Relaxed structures: amorphous Zr72Si21Al7 oxide

A learned potential made each cell by melting and quenching, and DFT then relaxed it at 0 K.

A cell of the glass, with its volume free (Al2O65Si7Zr24), relaxed in r2SCAN+rVV10:
98
Lattice="10.8409 0 0 0 10.8409 0 0 0 10.8409" pbc="T T T"
O 7.916 5.124 0.033
O 7.777 1.057 0.343
O 1.402 3.278 0.516
O 10.668 5.429 0.648
O 9.735 3.115 0.823
Zr 7.444 3.189 0.822
O 5.523 3.499 0.802
O 9.216 9.805 0.835
Zr 9.799 0.941 1.022
Zr 3.569 3.904 0.994
O 2.558 5.94 0.997
O 4.582 0.249 1.167
Si 0.21 3.989 1.348
O 5.66 6.467 1.317
O 0.71 8.254 1.585
O 6.558 9.452 1.688
O 8.083 7.376 1.938
O 3.205 2.345 2.114
Si 3.739 0.872 2.412
Si 3.074 6.368 2.492
O 3.762 7.862 2.489
Zr 9.734 8.703 2.475
O 7.826 1.955 2.601
O 10.703 0.518 2.657
O 8.134 4.547 2.65
O 2.62 10.617 2.739
Zr 5.941 7.796 2.784
O 0.5 4.108 2.902
O 3.956 5.085 2.972
Si 8.373 6.121 2.954
Zr 6.874 0.105 3.19
O 9.876 6.636 3.373
Zr 2.071 8.885 3.446
O 4.909 0.985 3.551
O 1.857 6.608 3.551
O 8.639 10.04 3.696
O 7.317 6.581 4.144
O 0.165 9.071 4.106
O 5.936 9.383 4.231
Zr 8.055 3.099 4.314
O 6.058 3.562 4.495
Zr 0.324 5.415 4.458
Zr 10.419 0.196 4.668
O 9.855 2.192 4.66
O 4.884 7.033 4.771
O 7.054 1.191 4.972
Zr 4.822 5.032 5.034
O 3.542 3.128 5.095
O 1.461 0.55 5.224
O 9.234 4.904 5.229
O 2.99 8.973 5.188
Zr 5.203 1.772 5.496
O 0.996 3.779 5.798
Zr 4.995 8.736 5.902
O 0.86 6.433 6.067
O 4.473 0.067 6.25
Zr 8.011 6.319 6.221
Si 2.533 3.64 6.261
O 6.35 5.281 6.437
O 8.167 2.939 6.532
Zr 2.447 10.486 6.65
Zr 10.132 2.656 6.692
O 10.019 0.695 6.823
O 3.469 4.965 6.753
O 6.76 8.119 6.88
O 0.785 9.318 7.133
O 9.264 7.704 7.237
O 5.243 2.844 7.34
O 2.652 2.829 7.639
O 3.731 8.867 7.649
Zr 0.476 7.41 7.673
Zr 6.985 3.741 7.983
O 8.414 5.282 8.05
Al 7.966 8.544 8.126
O 1.54 0.621 8.196
Al 4.118 4.014 8.299
O 10.735 3.226 8.608
Zr 10.623 10.418 8.662
O 8.508 10.101 8.768
O 5.569 4.843 9.028
O 10.778 6.113 9.149
O 2.219 7.295 9.103
Si 3.549 8.26 9.14
Zr 1.741 2.266 9.478
O 7.975 3.04 9.55
O 4.783 7.398 9.604
O 0.067 8.659 9.611
Zr 9.541 4.616 9.703
O 7.449 7.969 9.73
O 5.609 10.485 9.739
O 3.206 3.909 9.801
O 3.372 1.263 10.028
O 3.239 9.468 10.215
O 0.14 0.881 10.253
Zr 6.306 6.347 10.313
Si 4.192 10.794 10.456
Zr 7.349 9.988 10.607
Zr 0.928 7.102 10.759

A cell of the glass, with its volume free (Al2O65Si7Zr24), relaxed in r2SCAN+rVV10:
98
Lattice="10.6272 0 0 0 10.6272 0 0 0 10.6272" pbc="T T T"
O 9.688 6.555 0.137
O 0.466 10.218 0.128
O 1.756 5.351 0.181
O 4.25 5.086 0.329
O 2.171 7.844 0.336
O 2.964 10.402 0.651
O 6.808 4.35 0.788
Zr 9.282 0.03 1.042
O 4.885 1.152 1.212
Zr 4.261 2.951 1.2
O 8.191 1.86 1.349
Si 4.586 10.129 1.305
O 0.18 1.802 1.428
Zr 1.075 3.746 1.352
O 9.318 4.272 1.455
Zr 3.15 6.424 1.536
Si 9.419 5.911 1.558
Zr 1.557 9.384 1.77
O 6.215 9.903 1.94
O 10.098 9.107 2.173
O 2.628 2.625 2.338
O 5.009 6.698 2.341
O 8.231 6.58 2.443
O 3.947 9.094 2.52
O 0.043 6.112 2.572
O 2.402 5.133 2.738
Zr 6.546 5.245 2.656
Zr 9.049 2.743 2.983
O 5.031 3.847 2.966
O 1.877 0.043 3.257
O 0.363 3.614 3.308
O 1.641 7.943 3.267
Si 6.632 10.422 3.421
O 8.25 10.532 3.458
Al 5.078 7.949 3.644
Zr 9.958 7.712 3.691
O 7.559 3.803 3.781
O 6.015 1.205 3.935
Zr 1.547 1.876 4.013
O 10.073 1.441 4.116
O 6.344 6.508 4.375
O 6.074 9.25 4.413
Zr 1.344 5.138 4.549
Zr 5.315 2.833 4.751
Zr 2.373 9.344 4.837
O 3.425 2.326 4.979
O 3.946 7.897 4.98
O 0.049 9.183 4.981
O 0.078 6.494 5.275
O 8.477 7.919 5.268
Zr 9.254 0.061 5.388
O 2.978 5.422 5.55
O 1.456 0.593 5.717
O 0.884 3.309 5.655
Si 7.195 6.977 5.689
O 3.851 10.422 5.816
O 7.379 0.092 6.305
O 1.947 8.101 6.395
O 7.813 5.699 6.503
O 5.954 3.183 6.649
O 6.058 7.637 6.636
Zr 5.57 9.68 6.621
O 9.381 1.682 6.654
Zr 3.655 6.858 6.789
Zr 0.015 8.06 6.849
Si 10.551 2.789 6.872
Zr 2.893 1.371 6.972
O 9.621 9.743 7.328
O 9.793 4.114 7.368
O 3.226 3.237 7.55
O 4.947 1.045 7.725
Si 8.803 5.308 7.706
O 4.044 8.654 7.94
O 0.916 2.159 7.974
Si 5.758 2.422 8.092
O 9.774 6.581 8.072
O 2.054 5.959 8.208
Zr 8.212 0.2 8.332
O 4.637 5.727 8.297
O 6.625 9.582 8.424
O 2.377 0.379 8.746
O 1.028 8.424 8.716
O 7.242 2.039 8.764
Zr 3.128 4.417 9.046
O 7.942 4.771 8.998
O 5.127 3.305 9.352
Zr 2.915 9.256 9.444
Zr 0.723 6.692 9.628
O 9.449 1.232 9.727
Zr 6.055 5.412 9.755
Zr 0.954 1.466 9.914
Al 6.56 8.878 10.032
O 10.561 3.473 10.101
O 6.625 7.168 10.205
Zr 8.583 3.093 10.293
O 8.073 9.775 10.366
O 2.516 2.858 10.483
O 4.906 9.276 10.528

A cell of the glass, with its volume free (Al2O65Si7Zr24), relaxed in r2SCAN+rVV10:
98
Lattice="10.6497 0 0 0 10.6497 0 0 0 10.6497" pbc="T T T"
O 8.583 0.324 0.095
O 0.495 0.544 0.115
Zr 7.038 1.737 0.126
O 3.101 7.101 0.135
O 9.305 8.485 0.147
O 5.934 0.01 0.209
Si 6.629 6.054 0.303
O 3.324 9.79 0.272
Si 0.357 2.162 0.432
O 8.062 5.276 0.419
O 6.701 7.671 0.389
O 1.905 2.586 0.546
O 10.493 4.383 0.701
Si 2.957 3.738 0.899
Si 2.87 8.449 1.008
Zr 0.684 6.294 1.206
O 1.221 8.468 1.333
Zr 10.113 10.009 1.306
O 4.224 3.076 1.63
O 2.225 4.995 1.64
O 5.769 5.617 1.642
O 9.933 2.228 1.671
O 7.216 2.963 1.817
Zr 8.999 4.057 2.085
O 9.656 6.163 2.339
O 3.513 8.193 2.518
O 8.527 10.186 2.741
Zr 5.616 3.779 2.883
O 6.501 8.433 3.005
O 0.585 10.517 3.046
Zr 5.211 6.965 3.189
O 6.02 0.434 3.405
O 1.772 3.084 3.398
O 1.321 6.713 3.366
Si 7.065 9.86 3.438
O 4.084 5.125 3.509
O 3.084 0.032 3.934
Zr 2.173 4.926 3.941
Zr 1.835 8.908 3.916
O 9.211 4.31 4.062
O 6.431 5.308 4.103
O 10.362 8.433 4.295
Zr 1.519 1.423 4.393
Zr 9.901 6.493 4.35
O 9.988 1.693 4.641
O 5.138 2.945 4.651
Zr 9.615 10.364 4.728
Zr 4.765 0.836 4.981
O 7.635 9.693 4.975
O 4.646 7.027 5.088
O 0.543 5.297 5.389
O 0.956 10.256 5.471
Zr 5.12 4.961 5.699
O 3.037 4.988 5.812
O 2.565 8.322 5.765
Zr 9.841 3.436 5.873
O 8.608 6.714 5.89
O 5.207 9.663 5.941
O 3.057 1.485 6.017
O 1.084 2.742 6.07
O 6.293 1.243 6.434
O 7.564 4.387 6.61
O 9.188 10.447 6.745
Zr 4.372 8.063 6.866
Si 7.665 5.998 6.996
O 6.124 6.541 6.962
Zr 7.112 10.05 6.992
Zr 1.621 5.477 7.227
Si 2.122 2.074 7.296
O 8.969 2.325 7.28
Zr 1.4 9.425 7.261
O 0.664 7.425 7.442
O 5.12 3.77 7.464
Zr 6.905 2.673 7.747
O 10.488 4.554 7.697
O 1.017 0.924 7.769
O 2.398 3.599 7.968
O 3.377 6.457 8.06
O 3.193 9.422 8.091
O 8.053 8.67 8.338
O 3.303 1.527 8.506
O 8.43 6.079 8.451
O 5.665 9.345 8.536
O 7.528 0.696 8.633
Zr 9.741 0.79 8.605
Al 4.041 3.166 8.759
O 10.642 9.551 8.753
Zr 9.816 7.726 8.855
Zr 4.32 10.646 9.439
O 5.446 2.146 9.467
Zr 9.498 4.506 9.497
O 10.355 2.569 9.619
O 7.826 3.205 9.564
O 5.684 5.769 9.684
Al 3.972 6.052 9.673
O 0.194 6.277 9.866
O 3.529 4.339 10.105
Zr 7.312 9.281 10.131

A cell of the glass, with its volume free (Al4O68Si7Zr24), relaxed in r2SCAN+rVV10:
103
Lattice="10.8262 0 0 0 10.8262 0 0 0 10.8262" pbc="T T T"
O 4.467 7.591 0.086
O 3.197 1.538 0.511
O 7.099 8.964 0.509
Si 1.554 8.773 0.773
O 8.264 5.849 0.945
O 0.028 0.343 0.976
Si 3.968 2.904 1.013
Zr 9.256 9.655 1.041
O 2.999 4.258 1.063
O 1.998 7.236 1.117
O 8.123 0.824 1.166
Zr 0.727 3.904 1.221
O 5.748 5.509 1.204
Zr 3.863 6.263 1.408
O 2.637 9.814 1.374
O 7.174 3.231 1.594
O 9.739 3.04 1.697
Zr 6.942 7.308 1.701
Zr 1.781 0.714 1.934
O 0.243 8.719 1.854
Si 8.395 2.216 1.961
O 4.536 2.536 2.468
O 0.166 5.498 2.599
O 5.125 7.63 2.646
O 8.333 8.855 2.597
O 1.421 2.595 2.708
O 2.918 6.175 3.229
Zr 1.141 7.221 3.235
O 7.971 1.846 3.484
Zr 6.059 3.154 3.589
O 7.715 6.65 3.575
O 1.504 0.231 3.849
Zr 9.398 5.224 3.967
O 5.218 4.903 4.133
Al 4.356 8.329 4.068
O 2.607 8.783 4.063
O 7.685 4.213 4.427
O 10.241 7.435 4.36
O 10.248 3.461 4.622
Zr 8.527 8.674 4.621
O 3.081 3.36 4.768
O 5.111 9.754 4.751
Zr 1.289 2.314 4.862
O 8.983 10.599 4.895
Zr 3.3 5.35 5.088
Si 2.292 10.098 5.134
Zr 6.539 6.115 5.179
Zr 8.779 2.061 5.342
O 5.834 2.228 5.315
O 1.412 6.166 5.299
O 4.598 7.033 5.303
O 2.798 0.835 5.638
O 6.926 8.123 5.677
O 8.956 5.878 5.848
O 10.628 1.351 5.887
O 0.937 9.698 5.984
Zr 4.131 2.196 6.336
Al 10.182 10.501 6.324
O 3.221 9.349 6.462
Zr 10.753 6.928 6.571
O 9.492 8.742 6.553
Zr 5.291 9.411 6.683
O 4.24 4.573 6.805
O 1.696 3.035 6.893
O 8.336 3.357 7.049
O 8.407 0.888 7.157
O 6.857 5.709 7.222
O 4.898 0.545 7.397
Al 8.627 5.131 7.514
O 10.508 5.02 7.624
O 1.144 7.59 7.945
O 5.065 7.607 7.998
Zr 1.882 9.401 8.079
O 10.607 10.278 8.119
Si 8.507 2.164 8.173
O 9.13 6.931 8.223
O 6.923 9.409 8.251
O 4.111 2.708 8.402
Si 3.985 4.337 8.393
Si 6.027 6.4 8.439
Zr 8.837 8.989 8.532
Zr 0.901 3.76 8.557
O 10.042 2.264 8.731
O 2.017 0.667 8.826
O 2.595 4.813 8.98
O 5.257 5.091 9.136
O 3.813 9.661 9.064
O 8.255 4.705 9.311
Zr 4.045 0.853 9.38
O 7.468 2.174 9.437
O 6.871 6.962 9.698
Zr 0.213 0.739 9.756
Zr 5.57 8.82 9.89
O 8.882 10.65 9.92
O 1.141 9.301 10.137
Zr 9.431 6.189 10.165
O 5.724 0.123 10.301
Al 7.367 0.684 10.383
O 9.495 8.218 10.441
O 0.958 2.593 10.469
O 0.219 5.104 10.461
O 5.138 3.075 10.739
Zr 6.765 4.346 10.734

A cell of the glass, with its volume free (Al2O67Si7Zr25), relaxed in r2SCAN+rVV10:
101
Lattice="10.7644 0 0 0 10.7644 0 0 0 10.7644" pbc="T T T"
Zr 3.135 0.983 0.068
O 10.698 3.759 0.138
O 3.958 5.195 0.112
O 1.374 5.995 0.268
O 9.835 9.067 0.409
O 1.17 0.573 0.54
O 2.463 2.961 0.537
O 7.91 3.997 0.458
Al 10.459 5.458 0.58
Zr 2.64 7.605 0.903
Zr 8.375 7.643 0.886
O 4.596 8.08 0.991
Al 4.108 3.716 1.104
O 9.468 1.649 1.188
O 6.771 6.13 1.173
O 7.407 9.336 1.512
Zr 0.584 2.315 1.674
Si 7.03 4.581 1.653
O 3.597 10.73 1.67
O 5.721 3.623 1.912
O 9.445 6.006 1.859
O 1.622 8.888 1.877
Zr 5.382 9.695 2.132
Zr 8.531 0.191 2.321
O 6.502 0.776 2.501
O 3.274 4.246 2.682
O 10.753 0.596 3.037
O 7.708 4.254 3.107
O 2.116 1.803 3.166
O 10.63 3.399 3.222
O 2.792 6.816 3.19
O 5.301 5.858 3.349
Zr 2.031 10.391 3.252
Si 3.768 5.539 3.543
Zr 6.595 2.422 3.738
O 8.343 7.328 3.673
O 5.982 8.715 3.701
O 8.489 1.72 3.883
Zr 9.341 5.284 3.941
O 0.371 6.137 3.861
O 8.857 9.884 3.977
O 3.872 10.138 4.026
Si 1.549 7.08 4.3
O 4.693 2.413 4.379
O 1.336 8.688 4.354
Zr 10.356 1.836 4.618
Zr 2.856 3.09 4.568
Zr 6.315 6.826 4.761
Si 8.674 8.519 4.76
O 3.378 5.069 5.056
O 6.302 0.615 5.305
O 7.906 5.707 5.414
O 1.361 0.114 5.532
O 4.534 7.719 5.481
Zr 5.218 9.665 5.468
O 9.686 3.978 5.571
O 1.16 2.734 5.772
O 9.868 8.263 5.811
O 7.333 8.489 5.789
O 6.731 3.259 5.899
O 1.763 6.849 5.91
Zr 0.925 8.868 6.437
Zr 5.354 1.894 6.519
O 3.467 2.635 6.571
O 5.689 5.906 6.593
O 9.811 1.537 6.736
O 4.018 0.135 6.858
Zr 3.656 6.565 6.955
Zr 2.145 1.214 7.138
Zr 7.348 4.762 7.161
Zr 10.574 3.608 7.285
O 2.748 8.592 7.316
O 5.774 9.242 7.622
O 8.647 6.57 7.785
O 8.544 10.136 7.832
Si 9.748 0.419 7.889
Zr 7.568 8.455 7.935
O 0.45 10.412 7.852
O 3.029 5.095 8.198
O 8.824 3.562 8.342
O 5.947 1.891 8.407
O 0.273 5.342 8.361
O 1.339 2.8 8.463
O 0.032 8.049 8.455
Si 10.047 6.63 8.643
Zr 3.982 9.453 8.632
O 4.412 7.389 8.843
O 2.629 0.378 8.977
O 6.397 5.102 8.96
O 9.899 0.931 9.411
Zr 2.011 4.443 9.679
Si 5.843 1.403 9.931
O 7.191 7.84 9.878
Zr 5.572 6.36 10.142
O 2.335 8.876 10.09
Zr 0.493 9.839 10.068
O 5.003 10.743 10.095
Zr 8.836 2.599 10.237
O 9.565 6.461 10.193
O 7.302 1.312 10.546
O 4.744 2.378 10.695

A cell of the glass, with its volume free (Al2O65Si7Zr24), relaxed in r2SCAN+rVV10:
98
Lattice="10.6381 0 0 0 10.6381 0 0 0 10.6381" pbc="T T T"
O 7.914 8.367 0.044
O 4.431 8.786 0.084
Si 7.286 9.888 0.209
Al 1.54 10.196 0.165
Zr 9.999 1.758 0.347
O 7.471 4.008 0.433
O 0.986 8.433 0.398
Zr 5.377 3.524 0.576
Zr 2.027 4.606 0.561
Zr 4.172 7.101 1.238
O 0.369 0.406 1.381
Zr 4.476 10.415 1.547
O 5.072 1.745 1.561
O 4.055 4.869 1.576
O 10.303 6.547 1.641
O 6.666 9.881 1.712
Si 0.868 7.642 1.808
O 2.532 9.976 1.797
O 9.009 2.561 1.917
Si 7.945 3.753 1.944
O 2.235 6.76 1.884
O 1.064 4.205 2.159
O 5.896 6.552 2.227
O 6.412 3.591 2.532
O 8.383 5.085 2.641
O 4.547 8.575 2.6
Si 9.377 6.263 2.937
O 0.439 8.539 3.1
O 8.569 7.632 3.274
Zr 1.295 10.6 3.303
Zr 6.38 8.252 3.445
O 4.704 0.293 3.638
Zr 5.12 5.269 3.706
O 1.513 1.88 3.769
Zr 5.713 2.06 3.819
Zr 0.647 3.649 4.022
O 4.027 3.373 4.133
O 10.234 5.717 4.23
O 10.07 10.603 4.406
O 7.4 1.383 4.47
O 3.587 6.19 4.571
O 2.48 9.434 4.55
O 9.563 3.064 4.729
O 6.395 6.623 4.715
Zr 9.632 8.626 4.814
O 6.304 4.058 4.938
O 7.602 9.165 5.046
O 5.034 8.507 5.221
Zr 9.089 1.37 5.521
Zr 2.686 7.669 5.58
Zr 4.272 10.379 5.576
O 1.614 4.058 5.768
O 0.666 7.423 5.773
Zr 3.214 2.923 5.903
O 2.583 1.011 5.987
O 5.124 1.692 5.976
Al 10.115 6.078 6.011
O 8.769 7.202 6.103
Si 6.169 4.262 6.496
Zr 6.73 7.853 6.455
O 10.538 9.804 6.888
O 4.563 4.17 7.027
O 3.09 9.329 6.977
O 10.597 1.792 7.073
O 7.143 3.175 7.211
O 5.666 10.039 7.163
O 10.025 4.894 7.255
O 6.549 5.648 7.27
O 8.102 0.668 7.351
Zr 1.523 0.203 7.515
O 2.627 6.707 7.532
Zr 6.209 1.316 7.879
O 5.185 7.671 8.053
O 2.162 2.359 8.182
O 7.852 8.543 8.188
Zr 0.245 3.442 8.271
Zr 4.434 5.875 8.395
Zr 9.297 10.132 8.438
O 4.159 1.008 8.506
Zr 4.396 9.432 8.776
Zr 7.572 4.278 9.037
O 10.086 8.056 9.033
Zr 1.422 7.291 9.125
O 2.26 9.405 9.177
O 9.175 2.966 9.268
O 0.328 0.33 9.39
Si 3.151 1.948 9.435
O 8.371 6.047 9.415
Si 8.539 7.603 9.377
O 6.152 2.586 9.465
O 0.924 5.431 9.624
O 6.151 10.38 9.75
O 5.646 5.144 9.775
O 3.23 6.433 10.04
O 3.545 3.378 10.107
O 8.544 0.236 10.413
O 0.877 2.977 10.379
O 2.824 0.877 10.591
